Relaxed surfaces of ScZr3O (Pm-3m)

Miller indices refer to the conventional cell with roughly a = 4.6 Å. A slab's termination, or an adsorbate's site, needn't be the most stable one. Unless it was free, the lattice is the bulk crystal's, which may come from another functional.

A (100) slab (2 O, 2 Sc and 6 Zr atoms), relaxed in r2SCAN with the first 5 atoms held:
10
Lattice="4.5497 0 0 0 4.5497 0 0 0 21.8245" pbc="T T F"
Sc 0 0 6.242
Zr 2.275 2.275 6.373
Zr 2.275 0 8.525
Zr 0 2.275 8.525
O 2.275 2.275 8.525
Sc 0 0 10.807
Zr 2.275 2.275 10.789
Zr 2.275 0 12.93
Zr 0 2.275 12.93
O 2.275 2.275 13.224

A (100) slab (2 O, 2 Sc and 6 Zr atoms), relaxed in r2SCAN with the first 5 atoms held:
10
Lattice="4.5497 0 0 0 4.5497 0 0 0 21.8245" pbc="T T F"
O 2.275 2.275 6.096
Zr 2.275 0 6.391
Zr 0 2.275 6.391
Sc 0 0 8.525
Zr 2.275 2.275 8.525
O 2.275 2.275 10.734
Zr 2.275 0 10.895
Zr 0 2.275 10.895
Zr 2.275 2.275 12.952
Sc 0 0 13.117

A (100) slab with CO added as an adsorbate (1 C, 5 O, 4 Sc and 12 Zr atoms), relaxed in r2SCAN with the first 10 atoms held:
22
Lattice="4.5497 4.5497 0 -4.5497 4.5497 0 0 0 21.8245" pbc="T T F"
O -2.275 2.275 6.096
O 2.275 2.275 6.096
Zr 0 2.275 6.391
Zr -2.275 4.55 6.391
Zr 2.275 4.55 6.391
Zr 0 6.825 6.391
Sc 0 0 8.525
Zr -2.275 2.275 8.525
Zr 2.275 2.275 8.525
Sc 0 4.55 8.525
O 2.264 2.3 10.75
Zr -2.294 4.556 10.836
Zr -0.001 6.77 10.819
O 2.269 6.829 10.786
Zr -0.011 2.297 10.872
Zr 2.312 4.559 10.964
Zr 2.305 6.749 13.029
Zr -2.244 6.832 12.962
Sc 0.039 4.537 13.101
Sc 4.533 4.552 13.212
C 2.251 4.432 13.475
O 3.046 5.314 14.353

A (100) slab with CO added as an adsorbate (1 C, 5 O, 4 Sc and 12 Zr atoms), relaxed in r2SCAN with the first 10 atoms held:
22
Lattice="4.5497 4.5497 0 -4.5497 4.5497 0 0 0 21.8245" pbc="T T F"
O -2.275 2.275 6.096
O 2.275 2.275 6.096
Zr 0 2.275 6.391
Zr -2.275 4.55 6.391
Zr 2.275 4.55 6.391
Zr 0 6.825 6.391
Sc 0 0 8.525
Zr -2.275 2.275 8.525
Zr 2.275 2.275 8.525
Sc 0 4.55 8.525
Zr -0.008 2.275 10.831
O 2.265 2.275 10.765
Zr 2.281 4.537 10.849
Zr -2.269 4.563 10.849
O 2.266 6.825 10.759
Zr 0.001 6.825 10.941
Zr -2.26 2.275 12.978
Zr 2.245 2.275 12.975
Sc -0.004 4.643 13.181
Sc -0.004 9.006 13.181
C 0.321 6.825 13.644
O -0.821 6.825 14.405

A (100) slab with H added as an adsorbate (1 H, 4 O, 4 Sc and 12 Zr atoms), relaxed in r2SCAN with the first 10 atoms held:
21
Lattice="4.5497 4.5497 0 -4.5497 4.5497 0 0 0 21.8245" pbc="T T F"
O -2.275 2.275 6.096
O 2.275 2.275 6.096
Zr 0 2.275 6.391
Zr -2.275 4.55 6.391
Zr 2.275 4.55 6.391
Zr 0 6.825 6.391
Sc 0 0 8.525
Zr -2.275 2.275 8.525
Zr 2.275 2.275 8.525
Sc 0 4.55 8.525
O -2.275 2.275 10.728
O 2.265 2.265 10.768
Zr 0.002 2.267 10.896
Zr -2.282 4.551 10.896
Zr 2.288 4.551 10.877
Zr 0.001 6.838 10.877
Zr 2.273 6.823 12.937
Zr 2.365 2.365 13.002
Sc -0.004 4.545 13.08
Sc 4.512 4.512 13.19
H 3.378 3.378 14.471

A (100) slab with H added as an adsorbate (1 H, 4 O, 4 Sc and 12 Zr atoms), relaxed in r2SCAN with the first 10 atoms held:
21
Lattice="4.5497 4.5497 0 -4.5497 4.5497 0 0 0 21.8245" pbc="T T F"
O -2.275 2.275 6.096
O 2.275 2.275 6.096
Zr 0 2.275 6.391
Zr -2.275 4.55 6.391
Zr 2.275 4.55 6.391
Zr 0 6.825 6.391
Sc 0 0 8.525
Zr -2.275 2.275 8.525
Zr 2.275 2.275 8.525
Sc 0 4.55 8.525
O -2.275 2.285 10.753
Zr 2.275 4.549 10.788
O -2.275 6.812 10.753
Zr 0 2.274 10.897
Zr -2.275 4.549 10.938
Zr 0 6.824 10.897
Zr 2.275 2.411 12.968
Zr 2.275 6.688 12.969
Sc 0.01 4.549 13.131
Sc 4.54 4.549 13.131
H 2.275 4.55 13.966

A (100) slab with H added as an adsorbate (1 H, 4 O, 4 Sc and 12 Zr atoms), relaxed in r2SCAN with the first 10 atoms held:
21
Lattice="4.5497 4.5497 0 -4.5497 4.5497 0 0 0 21.8245" pbc="T T F"
Sc 0 0 6.242
Sc 0 4.55 6.242
Zr -2.275 2.275 6.373
Zr 2.275 2.275 6.373
O -2.275 2.275 8.525
Zr 0 2.275 8.525
O 2.275 2.275 8.525
Zr -2.275 4.55 8.525
Zr 2.275 4.55 8.525
Zr 0 6.825 8.525
Sc 0 0 10.814
Zr -2.275 2.275 10.779
Zr 2.275 2.275 10.779
Sc 0 4.55 10.809
Zr 0 2.28 12.948
Zr -2.27 4.55 12.948
Zr 2.27 4.55 12.948
Zr 0 6.819 12.948
H 0 0 12.977
O -2.275 2.275 13.227
O 2.275 2.275 13.227

A (100) slab with H added as an adsorbate (1 H, 4 O, 4 Sc and 12 Zr atoms), relaxed in r2SCAN with the first 10 atoms held:
21
Lattice="4.5497 4.5497 0 -4.5497 4.5497 0 0 0 21.8245" pbc="T T F"
O -2.275 2.275 6.096
O 2.275 2.275 6.096
Zr 0 2.275 6.391
Zr -2.275 4.55 6.391
Zr 2.275 4.55 6.391
Zr 0 6.825 6.391
Sc 0 0 8.525
Zr -2.275 2.275 8.525
Zr 2.275 2.275 8.525
Sc 0 4.55 8.525
O -2.275 2.275 10.734
O 2.275 2.275 10.729
Zr 0.004 2.275 10.917
Zr 2.275 4.545 10.917
Zr -2.275 4.554 10.917
Zr -0.004 6.825 10.917
Zr -2.275 2.275 12.949
Zr 2.275 2.275 13.008
Sc 0 0 13.156
Sc 0 4.55 13.156
H 2.275 2.275 14.975

A (100) slab with S added as an adsorbate (4 O, 1 S, 4 Sc and 12 Zr atoms), relaxed in r2SCAN with the first 10 atoms held:
21
Lattice="4.5497 4.5497 0 -4.5497 4.5497 0 0 0 21.8245" pbc="T T F"
O -2.275 2.275 6.096
O 2.275 2.275 6.096
Zr 0 2.275 6.391
Zr -2.275 4.55 6.391
Zr 2.275 4.55 6.391
Zr 0 6.825 6.391
Sc 0 0 8.525
Zr -2.275 2.275 8.525
Zr 2.275 2.275 8.525
Sc 0 4.55 8.525
O -2.275 2.292 10.756
Zr 2.275 4.55 10.764
O -2.275 6.807 10.756
Zr 0 2.275 10.907
Zr -2.275 4.55 10.933
Zr 0 6.825 10.907
Zr 2.275 2.441 12.964
Zr 2.275 6.658 12.964
Sc -4.521 4.55 13.168
Sc -0.029 4.55 13.168
S 2.275 4.55 14.547

A (100) slab with S added as an adsorbate (4 O, 1 S, 4 Sc and 12 Zr atoms), relaxed in r2SCAN with the first 10 atoms held:
21
Lattice="4.5497 4.5497 0 -4.5497 4.5497 0 0 0 21.8245" pbc="T T F"
Sc 0 0 6.242
Sc 0 4.55 6.242
Zr -2.275 2.275 6.373
Zr 2.275 2.275 6.373
O -2.275 2.275 8.525
Zr 0 2.275 8.525
O 2.275 2.275 8.525
Zr -2.275 4.55 8.525
Zr 2.275 4.55 8.525
Zr 0 6.825 8.525
Sc 0 0 10.839
Zr -2.275 2.275 10.808
Zr 2.275 2.275 10.808
Sc 0 4.549 10.79
Zr 0 2.326 12.997
Zr -2.224 4.549 12.997
Zr 2.223 4.549 12.997
Zr 0 6.773 12.997
O -2.275 2.274 13.245
O 2.275 2.275 13.244
S 4.548 4.548 14.201

A (100) slab (3 O, 3 Sc and 9 Zr atoms), relaxed in r2SCAN with the first 5 atoms held:
15
Lattice="4.5497 0 0 0 4.5497 0 0 0 26.3742" pbc="T T F"
Sc 0 0 12.05
Zr 2.275 2.275 12.05
Zr 2.275 0 14.325
Zr 0 2.275 14.325
O 2.275 2.275 14.325
Sc 0 0 7.5
Zr 2.275 2.275 7.64
Zr 2.275 0 9.718
Zr 0 2.275 9.718
O 2.275 2.275 9.844
Sc 0 0 16.61
Zr 2.275 2.275 16.605
Zr 2.275 0 18.733
Zr 0 2.275 18.733
O 2.275 2.275 19.031

A (111) slab (6 O, 6 Sc and 18 Zr atoms), relaxed in r2SCAN with the first 10 atoms held:
30
Lattice="6.4342 0 0 3.2171 5.5722 0 0 0 29.4472" pbc="T T F"
O 3.217 1.857 12.754
Zr 1.609 0.929 14.067
Zr 4.826 0.929 14.067
Zr 3.217 3.715 14.067
Sc 6.434 3.715 14.067
O 0 0 15.38
Sc 3.217 1.857 16.694
Zr 6.434 1.857 16.694
Zr 4.826 4.643 16.694
Zr 8.043 4.643 16.694
O 0 0 8.086
Zr 6.434 1.939 8.834
Zr 4.897 4.603 8.834
Zr 7.972 4.603 8.834
Sc 3.217 1.857 8.882
O 6.434 3.715 10.167
Sc 0 0 11.45
Zr 3.217 0.015 11.425
Zr 1.622 2.778 11.425
Zr 4.812 2.778 11.425
O 6.434 3.715 17.996
Zr 4.848 2.799 19.339
Zr 8.02 2.799 19.339
Zr 6.434 5.546 19.339
Sc 0 0 19.395
O 3.217 1.857 20.554
Zr 1.657 0.956 21.873
Zr 4.778 0.956 21.873
Zr 3.217 3.659 21.873
Sc 6.434 3.715 21.945

A (311) slab (8 O, 8 Sc and 24 Zr atoms), relaxed in r2SCAN with the first 15 atoms held:
40
Lattice="6.4342 0 0 3.2171 10.6699 0 0 0 26.6601" pbc="T T F"
Zr 3.217 1.94 11.615
Sc 6.434 1.94 11.615
Zr 4.826 7.275 11.615
Zr 8.043 7.275 11.615
O 6.434 5.82 12.301
Zr 1.609 4.365 12.987
Zr 4.826 4.365 12.987
Zr 3.217 9.7 12.987
Sc 6.434 9.7 12.987
O 3.217 2.91 13.673
Zr 1.609 1.455 14.359
Zr 4.826 1.455 14.359
Sc 3.217 6.79 14.359
Zr 6.434 6.79 14.359
O 0 0 15.045
Sc 3.217 10.515 7.594
Zr 6.434 10.656 7.697
Zr 1.621 2.261 8.834
Zr 4.814 2.261 8.834
Sc 6.434 7.738 8.849
Zr 3.217 7.781 9.02
O 3.217 0.907 9.67
Sc 3.217 4.84 10.199
Zr 6.434 4.798 10.333
Zr 4.817 10.124 10.254
Zr 8.052 10.124 10.254
O 3.217 8.727 11.009
Zr 3.217 3.891 15.716
Sc 6.434 3.925 15.691
Zr 4.832 9.201 15.721
Zr 8.037 9.201 15.721
O 6.434 7.813 16.528
Zr 6.434 0.928 17.034
Zr 4.835 6.308 16.953
Zr 8.033 6.308 16.953
Sc 3.217 1.071 17.107
O 3.217 5.059 17.871
Zr 1.683 3.585 18.326
Zr 4.751 3.585 18.326
O 6.434 2.408 18.537

A (111) slab (12 O, 12 Sc and 36 Zr atoms), relaxed in r2SCAN:
60
Lattice="6.4342 0 0 0 11.1444 0 0 0 30.7606" pbc="T T F"
O 0 11.132 8.133
Zr 1.683 0.981 8.841
Zr 4.752 0.981 8.841
Sc 0 3.776 8.819
Zr 3.217 3.685 8.868
Zr 1.556 6.525 8.88
Zr 4.878 6.525 8.88
Zr 0 9.18 8.869
Sc 3.217 9.216 8.863
O 3.217 1.859 10.173
O 0 7.422 10.214
Sc 0 0 11.443
Zr 1.59 2.799 11.409
Zr 4.844 2.799 11.409
Zr 0 5.555 11.437
Sc 3.217 5.574 11.363
Zr 1.626 8.364 11.439
Zr 4.808 8.364 11.439
Zr 3.217 11.113 11.404
O 0 3.708 12.753
O 3.217 9.293 12.766
Zr 0 1.855 14.063
Sc 3.217 1.854 14.071
Zr 1.599 4.636 14.064
Zr 4.835 4.636 14.064
Sc 0 7.432 14.082
Zr 3.217 7.44 14.065
Zr 1.605 10.221 14.062
Zr 4.83 10.221 14.062
O 0 0.002 15.399
O 3.217 5.57 15.361
Zr 1.618 0.936 16.697
Zr 4.816 0.936 16.697
Sc 0 3.718 16.69
Zr 3.217 3.717 16.697
Zr 1.612 6.495 16.699
Zr 4.822 6.495 16.699
Zr 0 9.277 16.696
Sc 3.217 9.285 16.679
O 3.217 1.864 18.007
O 0 7.423 17.995
Zr 3.217 0.017 19.323
Sc 3.217 5.572 19.317
Zr 1.591 8.353 19.322
Zr 4.843 8.353 19.322
Zr 1.627 2.773 19.352
Zr 4.807 2.773 19.352
Zr 0 5.603 19.357
Sc 0 11.143 19.397
O 3.217 9.294 20.547
O 0 3.713 20.588
Sc 3.217 1.797 21.941
Zr 0 1.887 21.893
Zr 1.534 4.591 21.92
Zr 4.9 4.591 21.92
Sc 0 7.5 21.898
Zr 3.217 7.536 21.892
Zr 1.661 10.192 21.881
Zr 4.773 10.192 21.881
O 3.217 5.584 22.627

A (311) slab (8 O, 8 Sc and 24 Zr atoms), relaxed in r2SCAN with the first 14 atoms held:
40
Lattice="6.4342 0 0 3.2171 10.6699 0 0 0 25.9742" pbc="T T F"
Zr 1.609 1.455 11.615
Zr 4.826 1.455 11.615
Sc 3.217 6.79 11.615
Zr 6.434 6.79 11.615
O 0 0 12.301
Zr 3.217 3.88 12.987
Sc 6.434 3.88 12.987
Zr 4.826 9.215 12.987
Zr 8.043 9.215 12.987
O 6.434 7.76 13.673
Sc 3.217 0.97 14.359
Zr 6.434 0.97 14.359
Zr 4.826 6.305 14.359
Zr 8.043 6.305 14.359
Zr 4.812 10.057 7.732
Zr 8.056 10.057 7.732
O 3.217 8.534 8.109
Sc 6.434 1.823 8.744
Zr 3.217 1.935 8.905
Zr 4.833 7.287 9.026
Zr 8.036 7.287 9.026
O 6.434 5.775 9.445
Sc 6.434 9.693 10.239
Zr 1.592 4.392 10.284
Zr 4.842 4.392 10.284
Zr 3.217 9.687 10.258
O 3.217 2.918 10.879
O 3.217 4.846 14.955
Zr 1.618 3.449 15.715
Zr 4.816 3.449 15.715
Sc 3.217 8.749 15.692
Zr 6.434 8.703 15.681
O 6.434 2.031 16.337
Zr 3.217 5.816 16.936
Sc 6.434 5.789 17.131
Zr 1.546 0.677 17.168
Zr 4.888 0.677 17.168
O 6.434 10.136 17.189
Zr 6.434 3.017 18.304
Sc 3.217 3.213 18.396

A (211) slab (6 O, 6 Sc and 18 Zr atoms), relaxed in r2SCAN with the first 13 atoms held:
30
Lattice="6.4342 0 0 0 7.8803 0 0 0 26.1444" pbc="T T F"
Sc 0 2.627 11.215
Zr 3.217 2.627 11.215
O 0 6.567 11.215
Zr 1.609 5.254 12.143
Zr 4.826 5.254 12.143
Zr 0 0 13.072
Sc 3.217 0 13.072
O 3.217 3.94 13.072
Zr 1.609 2.627 14.001
Zr 4.826 2.627 14.001
O 0 1.313 14.93
Sc 0 5.254 14.93
Zr 3.217 5.254 14.93
Sc 0 7.696 7.579
Zr 3.217 0.011 7.675
Zr 1.618 2.441 8.407
Zr 4.816 2.441 8.407
Sc 3.217 5.235 9.29
O 3.217 1.266 9.463
Zr 0 5.19 9.46
Zr 1.593 7.828 10.284
Zr 4.841 7.828 10.284
Zr 1.604 7.861 15.805
Zr 4.83 7.861 15.805
Zr 0 2.546 16.76
Sc 3.217 2.679 16.786
O 3.217 6.696 16.848
Zr 1.687 5.333 17.562
Zr 4.747 5.333 17.562
O 0 4.232 18.02

A (311) slab (16 O, 16 Sc and 48 Zr atoms), relaxed in r2SCAN:
80
Lattice="11.1444 0 0 -3.7148 12.3206 0 0 0 25.9742" pbc="T T F"
Sc -0.229 6.652 8.227
Zr 4.472 9.531 8.243
Sc 1.72 0.526 8.254
Zr 7.145 0.694 8.25
Zr 0.932 3.639 8.372
Zr 6.457 3.685 8.357
Zr 5.542 6.645 8.352
Zr -0.925 9.806 8.358
O 4.763 11.515 8.594
O 5.383 1.731 8.749
O 3.573 7.693 8.738
Zr 3.658 2.828 9.534
Sc 9.249 2.833 9.493
Zr 2.736 5.829 9.52
Zr 1.764 8.882 9.512
Sc 7.41 8.906 9.484
Zr 0.818 12.057 9.533
Zr 8.345 5.883 9.67
Zr 6.509 12.037 9.656
O 1.81 3.909 10.314
O -0.022 10.072 10.289
Sc 3.711 11.197 10.734
Zr 0.909 1.943 10.93
Zr 6.472 1.957 10.893
Sc 5.562 5.04 10.901
Zr -0.035 5.055 10.91
Zr -0.956 8.104 10.913
Zr 4.612 8.103 10.885
Zr -1.881 11.191 10.932
O 0.017 0.001 11.674
O -1.852 6.167 11.689
Zr 0.979 10.37 12.249
Sc 3.714 1.117 12.263
Zr 9.274 1.105 12.27
Zr 2.785 4.21 12.284
Zr 8.353 4.182 12.28
Sc 1.864 7.285 12.259
Zr 7.415 7.294 12.287
Zr 6.488 10.358 12.272
O 7.439 2.222 12.989
O 5.563 8.419 12.985
Zr 0.879 0.271 13.725
Zr 6.514 0.282 13.703
Zr 5.587 3.347 13.687
Sc -0.006 3.355 13.715
Zr -0.928 6.431 13.69
Zr 4.648 6.459 13.695
Sc -1.857 9.523 13.711
Zr 3.728 9.535 13.704
O 3.71 4.474 14.286
O 1.841 10.639 14.3
Zr 0.949 8.697 15.045
Zr 0.023 11.77 15.042
Zr 2.813 2.536 15.061
Zr 8.39 2.538 15.089
Zr 1.892 5.586 15.064
Sc 7.44 5.601 15.073
Zr 6.529 8.684 15.081
Sc 5.576 11.764 15.241
O 1.88 0.569 15.686
O 0.047 6.732 15.661
Zr 4.657 4.757 16.304
Zr 2.777 10.924 16.318
Zr -1.8 7.813 16.44
Zr -2.676 10.905 16.442
Sc 5.591 1.735 16.491
Zr 0.093 1.759 16.462
Zr -0.879 4.811 16.454
Sc 3.753 7.807 16.481
O 9.428 2.947 17.236
O 7.619 8.91 17.225
O 4.524 11.446 17.38
Zr 2.782 0.834 17.617
Zr 7.46 3.995 17.622
Zr 0.926 7.001 17.602
Zr 6.545 6.956 17.617
Zr 8.53 1.109 17.731
Sc 2.086 3.988 17.747
Zr 5.857 9.947 17.724
Sc 0.137 10.114 17.72

A (221) slab (14 O, 14 Sc and 42 Zr atoms), relaxed in r2SCAN:
70
Lattice="6.4342 0 0 0 19.3027 0 0 0 25.6159" pbc="T T F"
Sc 0 0.171 7.584
Zr 3.217 0.417 7.637
Zr 1.568 16.826 8.239
Zr 4.867 16.826 8.239
O 3.217 2.39 8.427
Zr 1.715 7.136 8.585
Zr 4.719 7.136 8.585
Sc 3.217 14.055 8.924
Zr 0 14.158 8.932
Zr 3.217 4.434 8.986
Sc 0 4.535 9.055
O 0 12.069 9.08
Zr 1.671 11.042 9.74
Zr 4.763 11.042 9.74
O 0 16.221 9.705
Zr 1.597 1.699 9.815
Zr 4.837 1.699 9.815
O 3.217 6.418 10.018
Sc 3.217 18.32 10.394
Zr 0 18.332 10.498
Sc 0 8.433 10.627
Zr 3.217 8.49 10.833
Zr 1.628 15.599 11.136
Zr 4.806 15.599 11.136
O 0 1.136 11.333
O 3.217 10.658 11.27
Zr 1.595 5.817 11.438
Zr 4.84 5.817 11.438
Sc 0 12.865 11.765
Zr 3.217 12.875 11.841
Zr 0 3.228 12.148
Sc 3.217 3.219 12.148
O 3.217 15.018 12.648
Zr 1.609 0.536 12.808
Zr 4.826 0.536 12.808
Zr 1.609 10.188 12.808
Zr 4.826 10.188 12.808
O 0 5.357 12.968
Zr 3.217 17.147 13.468
Sc 0 17.156 13.468
Zr 0 7.5 13.775
Sc 3.217 7.51 13.851
Zr 1.622 14.558 14.177
Zr 4.812 14.558 14.177
O 0 9.717 14.346
O 3.217 19.239 14.283
Zr 1.589 4.776 14.48
Zr 4.845 4.776 14.48
Zr 0 11.885 14.783
Sc 3.217 11.942 14.989
Zr 3.217 2.043 15.118
Sc 0 2.055 15.222
O 0 13.957 15.598
Zr 1.62 18.676 15.801
Zr 4.814 18.676 15.801
O 3.217 4.155 15.911
Zr 1.546 9.333 15.876
Zr 4.888 9.333 15.876
O 3.217 8.306 16.536
Sc 3.217 15.84 16.561
Zr 0 15.941 16.63
Zr 3.217 6.217 16.684
Sc 0 6.32 16.692
Zr 1.502 13.239 17.031
Zr 4.932 13.239 17.031
O 0 17.985 17.189
Zr 1.649 3.549 17.377
Zr 4.785 3.549 17.377
Zr 0 0.655 17.979
Sc 3.217 0.902 18.032

A (310) slab (8 O, 8 Sc and 24 Zr atoms), relaxed in r2SCAN with the first 15 atoms held:
40
Lattice="4.5497 0 0 0 14.3874 0 0 0 27.2292" pbc="T T F"
Sc 0 1.439 11.816
Zr 0 8.632 11.816
O 2.275 8.632 11.816
Zr 2.275 6.474 12.536
Zr 2.275 13.668 12.536
Zr 0 4.316 13.255
O 2.275 4.316 13.255
Sc 0 11.51 13.255
Zr 2.275 2.158 13.974
Zr 2.275 9.352 13.974
Zr 0 0 14.694
O 2.275 0 14.694
Sc 0 7.194 14.694
Zr 2.275 5.036 15.413
Zr 2.275 12.229 15.413
Sc 0 14.218 7.541
Zr 2.275 12.198 8.38
Zr 0 2.8 8.927
Sc 0 10.03 8.94
O 2.275 2.747 9.067
Zr 2.275 0.664 9.533
Zr 2.275 7.907 9.781
Zr 0 12.892 10.324
Sc 0 5.774 10.385
O 2.275 12.938 10.464
Zr 2.275 10.741 11.048
Zr 2.275 3.58 11.059
Sc 0 2.915 16.104
Zr 0 10.086 16.122
O 2.275 10.028 16.16
Zr 2.275 0.726 16.831
Zr 2.275 7.843 16.774
Zr 0 5.73 17.437
O 2.275 5.815 17.709
Sc 0 12.951 17.684
Zr 2.275 3.618 18.117
Zr 2.275 10.856 18.171
Zr 0 1.507 18.808
O 2.275 1.639 19.089
Zr 2.275 13.922 19.603

A (211) slab (6 O, 6 Sc and 18 Zr atoms), relaxed in r2SCAN with the first 10 atoms held:
30
Lattice="6.4342 0 0 0 7.8803 0 0 0 25.2157" pbc="T T F"
Zr 1.609 2.627 11.215
Zr 4.826 2.627 11.215
O 0 1.313 12.143
Sc 0 5.254 12.143
Zr 3.217 5.254 12.143
Zr 1.609 0 13.072
Zr 4.826 0 13.072
Zr 0 2.627 14.001
Sc 3.217 2.627 14.001
O 3.217 6.567 14.001
Zr 1.591 7.858 7.765
Zr 4.843 7.858 7.765
Sc 0 2.526 8.329
Zr 3.217 2.678 8.422
O 0 6.427 8.394
Zr 1.609 5.277 9.427
Zr 4.825 5.277 9.427
Sc 3.217 0.004 10.274
O 3.217 3.92 10.254
Zr 0 7.873 10.314
Zr 1.622 5.297 14.942
Zr 4.812 5.297 14.942
Sc 0 0.008 15.839
O 0 3.996 15.781
Zr 3.217 7.864 15.814
Zr 1.544 2.797 16.838
Zr 4.89 2.797 16.838
O 3.217 1.629 17.104
Zr 0 5.307 17.55
Sc 3.217 5.397 17.641
